Relaxed surfaces of LaYAl2O6 (Pbcm)

Miller indices refer to the conventional cell with roughly a = 5.3 Å, b = 5.3 Å, c = 15.0 Å. A slab's termination, or an adsorbate's site, needn't be the most stable one. Unless it was free, the lattice is the bulk crystal's, which may come from another functional.

A (114) slab (32 Al, 16 La, 96 O and 16 Y atoms), relaxed in r2SCAN with the first 64 atoms held:
160
Lattice="7.5063 0 0 -0.0444 21.2326 0 0 0 26.038" pbc="T T F"
O 5.636 2.61 11.298
O 5.661 7.992 11.425
Y 1.721 0.114 11.581
Y 5.505 0.136 11.558
Al 0.009 2.648 11.627
Al 3.741 2.633 11.642
O 5.657 12.879 11.645
La 1.888 5.303 11.7
La 5.663 5.319 11.684
Al 3.809 7.988 11.742
Al 0.045 13.223 11.668
Al 3.778 13.208 11.683
O 1.897 13.54 11.664
La 1.865 15.919 11.7
La 5.641 15.935 11.684
O 5.61 18.314 11.72
Al 3.729 18.646 11.701
Al 7.461 18.631 11.716
O 1.85 18.975 11.739
Al 0.036 7.974 11.757
Y 2.045 10.485 11.826
Y 5.83 10.508 11.803
O 1.89 2.629 11.959
O 1.915 8.012 12.086
O 7.294 1.124 12.784
O 3.995 9.522 12.789
O 0.257 11.711 12.813
O 3.964 4.113 12.889
O 7.32 6.507 12.91
O 3.941 14.73 12.889
O 0.209 17.145 12.889
O 4.073 20.068 12.859
O 3.995 1.46 13.128
O 7.351 3.854 13.149
O 3.556 12.055 13.149
O 7.329 14.471 13.149
O 7.198 9.132 13.179
O 3.508 17.489 13.225
O 7.276 19.678 13.249
O 4.021 6.844 13.254
O 1.85 21.189 13.952
O 1.919 5.339 14.079
Y 1.719 18.715 14.212
Y 5.44 18.693 14.235
La 1.921 2.665 14.338
O 1.915 10.225 14.299
Al 0.036 10.554 14.337
Al 3.809 10.569 14.322
O 5.661 10.887 14.318
La 1.899 13.281 14.338
Al 3.729 21.227 14.281
Al 7.461 21.212 14.296
La 5.652 2.649 14.354
Al 0.067 5.335 14.396
Al 3.8 5.32 14.411
La 5.63 13.265 14.354
O 1.868 15.66 14.374
Al -0.013 15.992 14.355
Al 3.719 15.978 14.37
O 5.614 16.322 14.393
Y 5.809 7.832 14.48
Y 2.088 7.854 14.457
O 5.61 21.208 14.613
O 5.679 5.358 14.74
O 3.799 6.931 7.992
O 7.427 9.049 8.049
O 3.691 17.503 7.984
O 7.394 19.656 8.041
O 3.691 1.808 8.105
O 7.436 3.509 8.066
O 0.001 14.032 8.109
O 3.885 12.372 8.181
O 1.885 5.176 8.775
La 1.881 8.019 8.789
O 1.917 10.648 8.756
Y 1.862 2.748 8.923
O 5.686 15.98 8.935
La 5.647 18.482 8.93
La 1.908 18.602 8.912
Y 5.583 2.7 8.975
La 5.622 8.003 8.98
O 1.912 15.647 8.993
O 1.872 21.119 8.981
Al 3.732 0.284 9.106
O 5.672 0.364 9.094
Al 0.031 5.042 9.063
O 5.616 5.201 9.079
Al 3.71 5.492 9.085
Y 1.969 13.206 9.057
Y 5.732 13.166 9.131
Al 0.024 15.562 9.056
Al 3.758 16.046 9.091
Al -0.044 21.095 9.124
Al 0.11 10.475 9.181
Al 3.733 10.857 9.175
O 5.656 10.674 9.312
O 3.92 19.817 10.035
O 0.316 1.495 10.107
O 3.599 3.814 10.099
O 0.146 6.733 10.057
O 3.593 9.141 10.078
O 0.194 12.106 10.074
O 3.956 14.425 10.113
O 0.15 17.388 10.082
O 0.155 4.133 10.6
O 3.642 6.479 10.619
O 7.347 14.717 10.615
O 3.611 17.14 10.57
O 3.559 1.098 10.685
O 0.247 9.491 10.703
O 3.463 11.736 10.678
O 7.292 20.184 10.687
O 3.517 19.709 15.335
O 0.166 1.489 15.419
O 3.653 3.835 15.438
O 0.249 6.869 15.353
O 3.979 9.016 15.351
O 3.923 14.484 15.423
O 0.301 17.464 15.36
O 0.153 12.06 15.468
O 0.21 4.154 15.939
O 3.492 6.472 15.931
O 7.314 14.775 15.925
O 3.662 1.234 15.981
O 7.351 9.383 16.003
O 3.615 11.812 15.956
O 3.57 17.095 15.964
O 0.171 20.059 15.96
O 5.614 18.527 16.726
O 5.643 7.603 16.944
Al 0.077 7.684 16.932
Al 3.808 8.106 16.914
Al 0.007 13.155 16.947
Y 5.538 16.034 16.906
Al 0.031 18.343 16.863
Al 3.654 18.725 16.857
Al 0.098 2.476 16.952
O 5.699 2.767 16.959
Al 3.778 2.926 16.975
O 1.852 13.554 17.045
Al 3.74 13.638 16.982
Y 1.795 15.994 16.981
Y 1.946 5.22 17.115
Y 5.731 5.267 17.063
O 1.892 8.081 17.057
La 1.856 10.598 17.126
La 5.624 10.719 17.108
O 5.584 13.221 17.103
La 5.648 21.197 17.058
La 1.884 21.181 17.248
O 1.923 2.791 17.263
O 1.847 18.552 17.282
O 0.117 6.16 17.933
O 3.764 15.168 17.929
O 7.386 16.828 17.857
O 0.009 1.036 18.046
O 3.879 4.459 17.972
O 3.876 9.545 17.996
O 3.843 20.152 17.989
O 0.073 11.698 18.053

A (112) slab (32 Al, 16 La, 96 O and 16 Y atoms), relaxed in r2SCAN:
160
Lattice="7.5063 0 0 -0.0222 16.7866 0 0 0 30.4307" pbc="T T F"
O 0.204 0.39 8.03
O 3.876 0.676 8.691
Y 5.942 1.4 8.763
Y 1.883 1.53 8.824
O 7.412 5.899 8.755
O 3.679 14.088 8.857
O 5.748 15.847 9.184
O 0.156 2.993 9.263
O 2.001 7.421 9.334
O 5.465 7.624 9.275
O 3.477 3.437 9.383
Al 7.378 7.569 9.394
O 0.035 12.146 9.419
Al 3.86 15.786 9.357
Al 0.038 16.082 9.526
Al 3.73 7.692 9.651
O 1.894 16.074 9.722
La 1.78 5.058 9.947
La 5.729 5.029 10.026
La 5.662 13.352 9.98
O 0.083 9.208 10.065
La 1.863 13.378 10.126
O 7.25 0.698 10.599
O 3.644 9.091 10.674
Al 7.474 10.897 10.738
O 5.56 2.611 10.817
O 3.853 6.325 10.805
O 7.393 14.801 10.829
O 5.566 10.854 10.871
O 1.969 2.045 11.077
Al 0.009 2.462 11.067
Al 3.743 2.649 11.065
O 1.926 10.978 11.096
O 7.32 6.968 11.174
Al 3.77 10.825 11.206
O 3.99 15.547 11.211
O 0.174 4.264 11.635
O 3.894 12.705 11.574
Y 1.627 8.502 11.697
Y 5.684 8.564 11.71
Y 2.069 16.667 12.034
O 3.565 4.095 12.106
O 7.423 12.5 12.099
Y 5.745 16.675 12.127
O 1.924 14.252 12.437
O 4.004 1.376 12.516
Al 3.734 5.936 12.636
O 1.862 6.259 12.649
O 7.372 9.821 12.56
O 5.624 5.617 12.737
Al 7.483 5.915 12.697
Al 0.065 14.28 12.695
Al 3.784 14.295 12.729
O 7.341 1.906 12.84
O 3.884 10.336 12.906
O 5.665 14.433 13
O 0.199 16.09 13.21
O 4.125 7.666 13.255
La 5.643 3.397 13.541
La 1.863 11.76 13.487
La 5.694 11.772 13.53
La 1.862 3.361 13.573
O 7.276 7.411 13.826
O 3.484 15.838 13.774
O 1.873 9.018 14.055
O 1.92 1.052 14.273
O 0.187 4.868 14.27
Al 3.743 9.193 14.327
O 3.586 13.242 14.275
Al 0.072 0.781 14.374
Al 3.798 0.778 14.386
Al -0.011 9.211 14.368
O 5.682 0.485 14.453
O 3.555 5.348 14.51
O 5.631 9.291 14.605
O 0.23 13.744 14.554
O 3.933 2.605 15.011
Y 1.74 6.815 15.027
O 0.203 11.02 14.989
Y 5.443 6.805 15.052
O 7.382 2.434 15.42
O 3.584 10.806 15.442
Y 2.046 15.011 15.403
Y 5.849 15.021 15.378
O 5.662 12.535 15.826
O 3.557 8.082 15.877
O 0.231 16.478 15.921
Al 0.011 4.261 16.044
O 5.633 4.554 15.978
Al 3.737 4.258 16.057
Al 0.043 12.633 16.104
Al 3.798 12.614 16.062
O 3.622 0.171 16.161
O 1.889 3.987 16.157
O 0.201 8.584 16.156
O 1.914 12.808 16.375
O 4.016 14.415 16.605
O 0.302 5.988 16.657
La 5.672 1.642 16.889
La 1.947 1.678 16.858
La 1.923 10.066 16.944
La 5.599 10.053 16.901
O 3.588 5.735 17.221
O 7.168 14.16 17.176
O 5.628 7.393 17.431
O 7.409 11.49 17.524
O 3.974 3.133 17.591
Al 0.002 7.531 17.701
Al 3.722 7.545 17.736
Al 3.81 15.91 17.734
O 5.668 16.209 17.694
O 1.924 15.567 17.782
Al 0.052 15.889 17.795
O 7.311 3.663 17.914
O 3.921 12.005 17.871
O 1.863 7.574 17.993
O 0.243 0.944 18.325
Y 5.548 5.151 18.304
O 3.869 9.325 18.331
Y 1.718 5.158 18.396
Y 2.16 13.324 18.734
Y 5.609 13.262 18.721
O 3.635 0.775 18.796
O 7.399 9.121 18.857
O 7.303 6.278 19.219
Al 0.017 11.001 19.224
O 1.861 10.848 19.334
O 3.973 14.858 19.257
Al 0.066 2.39 19.366
Al 3.8 2.577 19.364
O 1.84 2.994 19.354
O 5.755 2.428 19.614
O 3.899 7.025 19.601
O 5.727 10.972 19.56
O 7.439 15.5 19.625
Al 3.819 10.928 19.693
O 4.065 4.341 19.832
O 0.142 12.735 19.756
La 1.923 8.448 20.304
La 5.586 0.01 20.404
O 3.703 12.617 20.366
La 5.631 8.474 20.45
La 2.007 16.768 20.484
O 1.892 5.751 20.709
Al 0.056 14.134 20.78
Al 3.748 5.744 20.905
O 0.332 1.602 21.048
O 3.751 9.68 21.012
Al 3.914 14.256 21.037
Al 7.433 6.039 21.074
O 1.786 14.405 21.097
O 3.653 2.046 21.168
O 5.545 5.979 21.247
O 5.828 14.202 21.156
Y 1.925 3.509 21.606
O 0.107 7.738 21.574
Y 5.373 3.64 21.668
O 7.439 4.363 21.74
O 3.881 15.926 21.675
O 3.605 4.649 22.401

A (014) slab (32 Al, 16 La, 96 O and 16 Y atoms), relaxed in r2SCAN:
160
Lattice="5.2999 0 0 0 26.0295 0 0 0 27.7863" pbc="T T F"
O 0.993 1.073 7.583
O 0.863 14.045 7.651
O 2.165 7.497 8.037
O 2.106 20.474 8.006
La 1.32 11.962 8.305
La 1.339 25.065 8.356
Al 1.312 2.305 8.727
O 4.422 5.742 8.677
O 3.601 12.096 8.665
Al 1.319 15.304 8.721
Y 1.247 18.61 8.732
O 4.406 18.756 8.66
O 3.618 25.139 8.683
Y 1.266 5.639 8.765
O 5.197 9.782 8.756
O 5.228 22.833 8.806
Al 1.272 8.718 8.874
O 2.528 16.566 8.906
Al 1.275 21.729 8.856
O 2.482 3.592 8.99
O 5.181 3.099 9.364
O 5.238 16.18 9.363
O 2.516 9.712 9.649
O 2.568 22.66 9.626
Al 3.968 4.423 9.89
Y 3.815 7.605 9.896
Al 3.952 17.424 9.872
Y 3.804 20.572 9.863
Al 4.034 10.814 9.973
La 4.073 14.01 9.959
Al 4.024 23.832 9.966
La 4.054 1.023 10.059
O 1.665 1.151 10.122
O 0.754 7.589 10.141
O 1.688 14.208 10.143
O 0.748 20.647 10.164
O 0.267 11.948 10.455
O 0.186 24.996 10.536
O 2.674 5.701 10.625
O 2.614 18.659 10.572
O 0.084 5.218 11.004
O 0.031 18.295 11.018
O 2.86 11.881 11.227
O 2.768 24.796 11.178
O 4.459 9.735 11.466
O 3.666 16.276 11.544
O 3.666 3.232 11.572
Al 1.285 6.579 11.636
Al 1.369 13.004 11.621
La 1.289 16.305 11.641
Al 1.292 19.594 11.626
O 4.439 22.828 11.558
Al 1.375 25.988 11.628
La 1.291 3.29 11.685
Y 1.398 9.959 11.729
Y 1.385 22.89 11.686
O 2.696 20.811 12.014
O 2.591 7.883 12.083
O 5.158 14.09 12.113
O 5.286 1.14 12.202
O 5.262 7.422 12.598
O 0.057 20.52 12.642
O 2.658 0.879 12.654
O 2.521 14.017 12.721
Al 4.012 8.73 13.007
Al 4.003 21.719 13.033
Al 3.959 2.129 13.15
O 1.637 5.421 13.145
La 4.001 5.433 13.096
O 0.926 11.904 13.069
Al 3.949 15.174 13.116
O 1.637 18.457 13.144
La 4.003 18.455 13.065
O 0.945 24.929 13.123
Y 3.974 24.887 13.091
Y 3.96 12.058 13.189
O 2.749 10.032 13.646
O 2.63 22.918 13.617
O 0.038 16.326 13.702
O 5.229 3.382 13.783
O 0.071 9.667 14.003
O 2.551 3.017 14.141
O 5.261 22.753 14.085
O 2.67 16.161 14.169
Y 1.34 0.991 14.597
O 3.663 7.628 14.641
Al 1.341 10.92 14.636
O 3.663 20.621 14.642
O 4.373 1.145 14.717
La 1.299 7.616 14.69
O 4.355 14.15 14.664
Y 1.326 14.191 14.695
La 1.297 20.624 14.721
Al 1.35 23.904 14.67
Al 1.288 4.319 14.779
Al 1.297 17.359 14.753
O 2.642 12.17 15.133
O 5.242 18.558 15.144
O 2.779 25.061 15.065
O 0.038 5.627 15.188
O 0.014 11.909 15.584
O 2.709 5.166 15.703
O 0.142 24.989 15.673
O 2.604 18.268 15.773
Y 3.902 3.09 16.058
La 4.009 9.759 16.102
Y 3.914 16.189 16.1
La 4.011 22.774 16.145
Al 3.931 0.045 16.165
Al 4.015 6.471 16.15
O 1.634 9.817 16.214
Al 3.925 13.091 16.159
O 0.861 16.25 16.228
Al 4.008 19.485 16.16
O 1.634 22.803 16.242
O 0.841 3.314 16.321
O 2.44 1.169 16.559
O 2.532 14.282 16.608
O 5.216 7.831 16.783
O 5.269 20.784 16.769
O 2.626 7.348 17.161
O 2.686 20.42 17.215
O 5.033 1.102 17.331
O 5.113 14.082 17.25
O 4.546 5.46 17.645
O 4.551 18.432 17.622
O 3.612 24.871 17.644
O 3.635 11.898 17.664
La 1.246 12.026 17.727
Al 1.266 2.235 17.814
Al 1.276 15.247 17.82
La 1.226 25.068 17.827
Y 1.485 5.444 17.89
Al 1.332 8.626 17.896
Y 1.496 18.506 17.923
Al 1.348 21.655 17.914
O 2.784 3.337 18.137
O 2.732 16.419 18.16
O 0.119 9.95 18.423
O 0.062 22.898 18.424
O 2.818 9.457 18.796
Al 4.028 4.331 18.912
Al 4.025 17.349 18.931
O 2.772 22.512 18.881
O 0.103 3.267 19.03
Y 4.034 7.41 19.021
O 0.071 16.245 18.98
O 1.698 0.954 19.121
O 0.878 7.307 19.109
Al 3.988 10.744 19.059
O 1.682 13.939 19.103
O 0.894 20.323 19.126
Y 4.053 20.468 19.055
Al 3.981 23.775 19.065
La 3.961 14.013 19.43
La 3.979 1.087 19.481
O 3.135 5.552 19.75
O 3.194 18.605 19.78
O 4.437 25.034 20.135
O 4.307 11.976 20.204

A (122) slab (40 Al, 20 La, 120 O and 20 Y atoms), relaxed in r2SCAN:
200
Lattice="11.8579 0 0 -2.3828 15.7488 0 0 0 27.8317" pbc="T T F"
O 1.903 7.553 7.407
O 9.826 2.582 8.366
Al 3.117 8.173 8.445
Al 10.276 0.968 8.619
La 0.822 6.084 8.629
O 4.808 7.932 8.649
O 2.366 4.394 8.834
O 7.252 12.16 8.842
O -1.197 8.408 8.862
La 5.275 13.744 8.89
O 6.599 15.658 8.921
O 1.267 11.661 8.976
O -0.947 14.121 9.018
O 6.064 0.307 9.079
O 6.419 5.929 9.101
O 2.79 9.71 9.186
Y 8.949 9.75 9.19
O 11.676 0.374 9.346
Y 4.315 1.768 9.284
Al 6.409 7.705 9.43
Al 2.941 11.509 9.537
Al 1.712 0.014 9.623
O 2.107 1.749 9.557
Al 10.284 3.744 9.59
O 10.312 5.518 9.579
O 6.789 9.506 9.71
Y 0.44 9.722 9.711
O 4.749 11.445 9.659
La 4.288 5.453 9.83
O -1.413 11.219 9.801
O 3.173 13.43 9.84
O 1.184 15.456 9.814
O 2.602 7.206 9.926
O 8.28 7.543 9.93
La 8.928 13.411 9.86
O 6.056 3.14 9.95
Y 7.546 1.495 10.206
O -0.029 3.287 10.265
Al 1.838 3.403 10.331
Al 10.118 7.319 10.306
Al 6.481 11.242 10.274
La 0.545 13.121 10.545
Al 2.901 15.172 10.546
O 9.175 3.382 10.926
La 7.695 5.274 10.862
O 0.087 7.427 10.911
O 3.636 3.326 10.962
Y 4.116 9.2 11.04
O 6.34 13.218 11.106
O 5.745 7.547 11.151
O 8.21 11.146 11.197
O 1.604 5.126 11.278
O 9.769 9.097 11.285
O 2.621 11.217 11.284
O 5.061 1.152 11.372
O 4.741 15.226 11.378
O -0.989 15.475 11.421
Y 11.528 1.245 11.532
Al 1.819 6.993 11.602
Al 10.107 10.962 11.638
Al 5.364 2.998 11.72
O 9.234 0.971 11.78
O 0.081 10.502 11.869
O 8.387 14.634 11.935
Al 6.56 14.915 11.869
O 5.581 4.871 12.034
O 5.738 10.534 11.985
O -1.531 12.8 12.03
O 9.693 6.563 12.056
O 2.145 8.771 12.09
Y 7.575 8.826 12.058
O 2.136 14.425 12.08
La 4.14 12.725 12.223
O 1.452 2.497 12.327
La -0.511 4.858 12.271
O 7.076 2.492 12.381
O 3.509 6.613 12.373
Y 3.099 0.832 12.476
Al 8.917 2.627 12.734
Al 5.331 6.643 12.748
Al 1.77 10.526 12.736
Al -1.765 14.509 12.864
Y -0.636 8.459 12.953
O 7.194 6.779 13.134
O 10.757 2.691 13.202
La 2.96 4.452 13.311
La 7.716 12.291 13.294
O 4.562 2.71 13.393
O 8.729 4.42 13.414
O 0.966 6.771 13.389
O 9.712 10.623 13.453
Y 6.607 0.496 13.578
O 5.086 8.36 13.561
O 3.503 10.401 13.595
O 1.589 12.248 13.576
O 6.198 14.644 13.599
O 0.222 0.463 13.671
O -0.066 14.498 13.729
Al 8.884 6.305 13.76
Al 5.352 10.213 13.933
Al 1.797 14.116 13.898
Al 0.647 2.276 14.071
O 7.215 9.832 14.102
O 9.31 8.118 14.161
O 0.95 9.686 14.233
O 3.646 13.928 14.237
O 4.445 0.22 14.271
Y 2.924 8.085 14.253
O 5.56 12.082 14.256
O 8.565 1.81 14.442
O 0.802 4.16 14.418
O 4.97 5.871 14.439
O 9.294 13.706 14.379
La 6.571 4.129 14.521
La -0.568 12.038 14.537
O 10.632 5.89 14.629
O 2.337 1.802 14.697
Y 10.167 0.122 14.879
Al 8.913 9.821 14.968
Al 4.2 1.937 15.084
Al 0.614 5.954 15.097
Al 5.379 13.804 15.096
Y 6.432 7.749 15.356
O 6.022 1.968 15.458
O 2.455 6.089 15.451
O 8.08 6.084 15.505
La 10.043 3.723 15.56
La 3.009 11.605 15.609
O 5.003 15.559 15.742
O -0.162 2.018 15.775
O 3.95 3.71 15.798
O 5.012 9.905 15.752
O 8.68 11.53 15.802
O 1.411 13.796 15.846
Y -0.427 15.503 15.773
O -1.239 9.696 15.897
Al 0.588 9.414 15.963
O 7.068 13.827 15.963
Al 4.168 5.583 16.112
O 0.297 7.609 16.052
Al 7.712 1.588 16.23
Al 8.9 13.367 16.194
Y 9.861 7.336 16.3
O 8.137 8.855 16.41
O 4.47 7.429 16.459
O 2.407 9.104 16.453
O 4.527 13.113 16.547
O 9.238 15.233 16.546
O 7.928 3.455 16.554
O -1.062 13.183 16.634
O 3.786 1.034 16.681
O 0.808 11.112 16.725
Y 3.033 15.129 16.791
O 9.444 1.154 16.921
O 0.357 5.198 16.906
O 5.896 5.254 16.87
La 1.836 3.307 16.969
Al 4.248 9.157 17.286
La 6.603 11.208 17.287
Al 11.271 1.262 17.526
Al 7.694 5.178 17.501
O 9.561 5.294 17.567
Y 1.985 7.086 17.625
Al 0.667 13.088 17.558
O 1.252 1.038 17.901
O 6.93 1.375 17.906
O 3.476 5.441 17.881
La 5.244 3.128 18.001
O 5.965 8.873 18.018
O 3.976 10.9 17.992
La 10.078 10.918 17.972
O 8.561 13.11 18.03
Y 6.708 14.607 18.121
O 0.36 14.824 18.121
Al 11.105 4.837 18.242
Al 7.819 8.567 18.208
O 2.399 12.885 18.173
O 11.078 3.063 18.253
O 7.424 6.832 18.275
Al 4.208 12.82 18.295
Al 3.122 0.876 18.402
Y 5.216 6.813 18.548
O 9.713 8.207 18.486
Y -1.801 14.579 18.642
O 4.358 14.62 18.645
O 3.113 2.652 18.731
O 3.467 8.274 18.752
O 8.095 10.208 18.814
O 0.55 8.671 18.911
La 1.873 10.586 18.942
O 5.882 12.669 18.856
O 10.728 0.173 18.97
O 7.166 4.187 18.998
O -0.104 12.17 18.99
O 4.723 0.649 19.182
La 8.709 2.497 19.203
Al -0.745 7.613 19.213
Al 6.415 0.407 19.387
O -0.295 5.999 19.466
O 7.628 1.028 20.425

A (116) slab (40 Al, 20 La, 120 O and 20 Y atoms), relaxed in r2SCAN:
200
Lattice="7.5063 0 0 -0.0666 27.0655 0 0 0 27.8819" pbc="T T F"
O -0.011 23.993 8.053
O 0.013 13.655 8.459
O 3.723 0.192 8.561
O 7.448 2.326 9.04
O 5.49 12.055 8.981
O 3.661 15.817 9.008
Y 5.865 23.032 9.046
Y 1.736 22.924 9.072
O 2.072 12.081 9.205
O 5.615 25.514 9.213
Al 7.363 12.022 9.262
Al -0.013 25.324 9.333
O 1.858 25.297 9.292
Al 3.714 25.647 9.372
Al 3.813 11.832 9.484
La 5.638 14.597 9.475
La 1.85 14.498 9.648
O 0.02 21.659 9.62
La 5.65 1.076 9.676
La 1.915 1.168 9.679
O 0.158 18.871 9.737
O 3.249 21.191 9.722
O 3.706 5.586 9.846
O 7.459 7.228 9.931
O 3.838 23.784 9.861
O 7.438 10.404 10.108
O 5.654 17.259 10.091
O 1.898 3.573 10.31
Al 7.492 3.508 10.424
O 5.628 3.842 10.448
Al 3.833 16.983 10.384
Al 3.728 3.918 10.509
O 3.815 10.44 10.544
Al 0.003 17.253 10.503
O 0.041 26.789 10.514
O 3.933 13.261 10.645
O 1.908 17.162 10.625
O 7.296 24.05 10.627
Y 5.661 6.277 10.848
Y 1.813 6.354 10.831
Y 5.917 19.583 10.825
Y 1.912 19.666 10.779
Al -0.015 8.747 10.919
O 7.369 15.478 10.933
O 3.856 1.986 10.964
O 7.394 12.823 10.968
O 3.637 26.338 11.068
O 1.904 8.714 11.168
O 5.545 22.072 11.205
Al 3.685 22.262 11.227
O 5.588 8.656 11.343
O 3.902 18.58 11.406
Al -0.044 22.31 11.392
O 1.822 22.648 11.364
Al 3.732 8.852 11.461
O 0.159 4.923 11.606
La 1.792 11.323 11.703
O 7.394 2.286 11.771
La 5.685 11.331 11.836
O 3.939 15.798 11.754
La 1.868 25.02 11.962
La 5.559 25.053 11.983
O 3.651 7.105 12.109
O 7.201 17.919 12.142
O 0.176 20.605 12.108
O 3.625 4.305 12.239
O 1.886 14.169 12.167
Al 0.03 14.066 12.349
O 5.634 0.386 12.381
Al 3.763 0.649 12.37
Al 3.768 14 12.384
Al 7.485 0.59 12.451
O 1.877 0.77 12.486
O 3.507 20.913 12.497
O 0.079 7.388 12.556
O 5.66 14.068 12.69
O 0.082 10.075 12.813
O 3.846 23.582 12.782
Y 1.764 3.229 12.942
Y 5.562 3.276 12.933
Y 2.036 16.496 12.918
Y 5.698 16.449 12.996
O 3.682 9.674 13.081
O 3.59 12.309 13.111
O 7.298 23.202 13.075
O 5.625 5.686 13.161
Al 3.75 19.201 13.238
O 0.071 25.894 13.153
O 1.882 18.917 13.272
Al -0.014 5.716 13.368
Al 3.745 5.712 13.433
Al 0.011 19.205 13.401
O 5.602 19.475 13.371
O 1.858 5.62 13.535
O 3.968 1.86 13.741
O 0.149 12.688 13.704
O 0.155 15.431 13.658
O 3.522 26.219 13.779
La 5.74 8.324 13.93
La 5.529 21.83 13.929
La 1.766 8.336 13.952
La 1.911 21.895 13.952
O 3.538 14.8 14.141
O 3.918 17.506 14.103
O 7.351 1.228 14.224
O 7.358 3.971 14.178
O 5.648 11.039 14.347
Al 3.761 10.947 14.448
Al 0.014 10.944 14.514
O 1.838 24.25 14.511
Al 7.429 24.52 14.481
Al 3.69 24.524 14.644
O 5.557 24.807 14.609
O 1.882 10.973 14.721
O 7.369 17.831 14.729
O 3.917 4.35 14.77
O 3.824 6.985 14.801
O 0.142 20.523 14.807
Y 1.808 0.211 14.886
Y 1.945 13.383 14.949
Y 5.742 13.43 14.94
Y 5.47 0.163 14.964
O 7.425 6.584 15.069
O 3.593 20.143 15.1
O 1.846 2.591 15.192
O 7.427 9.272 15.326
O 5.629 15.889 15.396
Al 0.021 16.069 15.431
O 3.932 22.811 15.384
Al 7.477 2.593 15.533
Al 3.738 2.659 15.498
Al 3.743 16.01 15.512
O 1.872 16.274 15.501
O 3.882 12.354 15.643
O 5.62 2.491 15.715
O 0.238 25.806 15.74
O 3.855 9.555 15.773
O 7.263 23.12 15.774
La 1.881 18.672 15.899
La 5.572 18.705 15.92
La 1.821 5.328 16.045
O 3.567 0.861 16.128
O 0.112 14.373 16.111
La 5.714 5.336 16.178
O 7.348 11.737 16.275
Al 3.774 7.808 16.421
O 1.918 8.003 16.539
O 5.618 21.077 16.518
Al -0.023 21.415 16.49
O 3.537 25.145 16.476
O 5.602 7.946 16.714
Al 3.755 21.463 16.655
O 1.895 21.653 16.677
O 3.803 17.387 16.814
O 0.137 1.182 16.948
O 0.113 3.836 16.913
O 3.65 14.673 16.918
Al 0.015 7.913 16.963
Y 1.845 10.382 17.034
Y 5.693 10.306 17.051
Y 1.522 24.142 17.057
Y 5.527 24.058 17.103
O 3.573 3.398 17.237
O 3.691 6.219 17.337
O 0.144 19.675 17.255
O 5.532 26.563 17.257
Al 3.778 12.742 17.373
O 1.879 12.817 17.433
O 7.399 16.936 17.368
Al 7.437 26.472 17.379
Al 0.014 13.151 17.458
Al 3.606 26.742 17.498
O 5.608 13.087 17.572
O 0.068 6.256 17.774
O 1.785 26.466 17.791
O 0.047 9.431 17.951
O 3.8 11.073 18.036
O 3.601 19.941 18.021
O 7.281 24.854 18.145
La 5.656 2.161 18.234
La 5.591 15.492 18.203
La 1.857 15.584 18.206
O 4.191 22.534 18.159
O 7.42 22.066 18.262
La 1.868 2.063 18.407
Al 3.693 4.828 18.398
Al 3.726 18.078 18.509
Al 7.452 18.401 18.549
Al 0.143 4.638 18.62
O 5.581 18.428 18.59
O 5.434 4.579 18.677
O 1.825 18.211 18.669
O 0.058 14.333 18.842
Y 1.575 20.692 18.836
Y 5.704 20.801 18.81
O 3.846 0.843 18.874
O 2.016 4.605 18.9
O 3.783 16.467 19.321
O 7.493 3.005 19.422
O 7.451 19.732 19.829
